Relaxed crystal structures

RaNiIO6 (P312), relaxed in r2SCAN:
{"group": "P312", "cell": {"a": 5.124, "c": 6.008}, "sites": [["Ra", "1a", 0, 0, 0], ["Ni", "1d", "1/3", "2/3", 0.5], ["I", "1f", "2/3", "1/3", 0.5], ["O", "6l", 0.3882, 0.0103, 0.6796]]}

RaNiMn2O6 (Cm), relaxed in r2SCAN:
{"group": "Cm", "cell": {"a": 4.997, "b": 8.662, "c": 6.507, "beta": 102.93}, "sites": [["Ra", "2a", 0.166, 0, 0.497], ["Ni", "2a", 0.0105, 0, -0.0087], ["Mn", "4b", 0.0166, 0.3329, 0.0029], ["O", "2a", 0.4147, 0, 0.1599], ["O", "4b", 0.8858, 0.1763, 0.1612], ["O", "2a", 0.6122, 0, 0.8397], ["O", "4b", 0.1466, 0.1781, 0.8411]]}

RaMnFe2O6 (Cm), relaxed in r2SCAN:
{"group": "Cm", "cell": {"a": 5.107, "b": 8.843, "c": 6.714, "beta": 105.56}, "sites": [["Ra", "2a", 0.16, 0, 0.513], ["Mn", "2a", -0.0258, 0, -0.0059], ["Fe", "4b", -0.0158, 0.3321, 0.0155], ["O", "2a", 0.3485, 0, 0.1613], ["O", "4b", 0.8775, 0.1575, 0.1635], ["O", "2a", 0.6041, 0, 0.8464], ["O", "4b", 0.0816, 0.1585, 0.8453]]}

RaMnCrO4 (Cc), relaxed in r2SCAN:
{"group": "Cc", "cell": {"a": 5.457, "b": 9.591, "c": 9.03, "beta": 90.56}, "sites": [["Ra", "4a", 0.018, 0.0055, 0.25], ["Mn", "4a", 1.005, 0.3281, 0.0469], ["Cr", "4a", 0.4993, 0.168, 0.9525], ["O", "4a", 0.936, 0.313, 0.2627], ["O", "4a", 0.3684, 0.3169, 0.0363], ["O", "4a", 0.8517, 0.5115, 0.0051], ["O", "4a", 0.8209, 0.1594, 0.9791]]}

RaCoCrO4 (Cc), relaxed in r2SCAN:
{"group": "Cc", "cell": {"a": 5.283, "b": 9.591, "c": 8.995, "beta": 91.06}, "sites": [["Ra", "4a", 0.018, 0.0081, 0.25], ["Co", "4a", 1.0033, 0.3274, 0.056], ["Cr", "4a", 0.5016, 0.1689, 0.9529], ["O", "4a", 0.9272, 0.311, 0.2631], ["O", "4a", 0.3689, 0.3138, 0.0429], ["O", "4a", 0.8708, 0.5079, 0.0086], ["O", "4a", 0.8374, 0.1652, 0.9753]]}

RaCuMn2O6 (Cm), relaxed in r2SCAN:
{"group": "Cm", "cell": {"a": 5.129, "b": 8.553, "c": 6.476, "beta": 101.86}, "sites": [["Ra", "2a", 0.16, 0, 0.5], ["Cu", "2a", 0.001, 0, -0.0061], ["Mn", "4b", 0.0135, 0.3352, 0.012], ["O", "2a", 0.443, 0, 0.184], ["O", "4b", 0.8776, 0.1729, 0.1629], ["O", "2a", 0.5846, 0, 0.8375], ["O", "4b", 0.15, 0.174, 0.8556]]}

RaMn2OsO6 (P1), relaxed in r2SCAN:
{"group": "P1", "cell": {"a": 5.504, "b": 5.227, "c": 6.584, "alpha": 81.59, "beta": 104.31, "gamma": 123.79}, "sites": [["Ra", "1a", 0.497, 0.667, 0.492], ["Os", "1a", -0.0441, -0.0401, -0.007], ["Mn", "1a", 0.2677, 0.6191, 0.9737], ["Mn", "1a", 0.6282, 0.2926, -0.0022], ["O", "1a", 0.3253, -0.0504, 0.1342], ["O", "1a", 0.0345, 0.3048, 0.1618], ["O", "1a", 0.6978, 0.6173, 0.161], ["O", "1a", 0.584, -0.0336, 0.8457], ["O", "1a", 0.876, 0.613, 0.8219], ["O", "1a", 0.2093, 0.2993, 0.8138]]}

RaYMn2O6 (Pmc21), relaxed in r2SCAN:
{"group": "Pmc2_1", "cell": {"a": 7.763, "b": 5.505, "c": 5.531}, "sites": [["Ra", "2a", 0, 0.2477, 0], ["Y", "2b", 0.5, 0.242, 0.047], ["Mn", "4c", 0.2601, 0.2487, 0.5076], ["O", "2a", 0, 0.2649, 0.5036], ["O", "2b", 0.5, 0.1909, 0.4838], ["O", "4c", 0.2629, 0.0166, 0.2357], ["O", "4c", 0.3021, 0.4861, 0.7684]]}

RaMn2ReO6 (P1), relaxed in r2SCAN:
{"group": "P1", "cell": {"a": 5.516, "b": 5.177, "c": 6.605, "alpha": 81.35, "beta": 103.43, "gamma": 122.87}, "sites": [["Ra", "1a", 0.497, 0.667, 0.492], ["Re", "1a", -0.0375, -0.0381, 0.0009], ["Mn", "1a", 0.2723, 0.6151, 0.9776], ["Mn", "1a", 0.6317, 0.2965, -0.0001], ["O", "1a", 0.3259, -0.0516, 0.1348], ["O", "1a", 0.0442, 0.2993, 0.1708], ["O", "1a", 0.6952, 0.605, 0.1689], ["O", "1a", 0.5971, -0.0335, 0.853], ["O", "1a", 0.8778, 0.6207, 0.826], ["O", "1a", 0.224, 0.31, 0.8165]]}

RaNiMn2O6 (Cm), relaxed in r2SCAN+U:
{"group": "Cm", "cell": {"a": 5.02, "b": 8.696, "c": 6.512, "beta": 102.97}, "sites": [["Ra", "2a", 0.166, 0, 0.497], ["Ni", "2a", 0.0099, 0, -0.0091], ["Mn", "4b", 0.0164, 0.3329, 0.0034], ["O", "2a", 0.4152, 0, 0.1608], ["O", "4b", 0.8854, 0.1766, 0.162], ["O", "2a", 0.6102, 0, 0.8397], ["O", "4b", 0.1472, 0.1787, 0.8409]]}

RaNiMn2O6 (Cmcm), relaxed in r2SCAN:
{"group": "Cmcm", "cell": {"a": 8.688, "b": 4.99, "c": 12.748}, "sites": [["Ra", "4c", 0, 0.7057, 0.25], ["Ni", "4a", 0, 0, 0], ["Mn", "8e", 0.3326, 0, 0], ["O", "8f", 0, 0.3548, 0.0799], ["O", "16h", 0.1772, 0.8237, 0.0794]]}

RaNiMn2O6 (P-31m), relaxed in r2SCAN:
{"group": "P-31m", "cell": {"a": 4.991, "c": 6.334}, "sites": [["Ra", "1b", 0, 0, 0.5], ["Ni", "1a", 0, 0, 0], ["Mn", "2c", "1/3", "2/3", 0], ["O", "6k", 0.3544, 0, 0.1606]]}

RaNiMn2O6 (C2/m), relaxed in r2SCAN:
{"group": "C2/m", "cell": {"a": 4.989, "b": 8.689, "c": 6.714, "beta": 108.2}, "sites": [["Ra", "2d", 0, 0.5, 0.5], ["Ni", "2a", 0, 0, 0], ["Mn", "4g", 0, 0.3328, 0], ["O", "4i", 0.7123, 0, 0.1598], ["O", "8j", 0.2429, 0.1772, 0.1586]]}
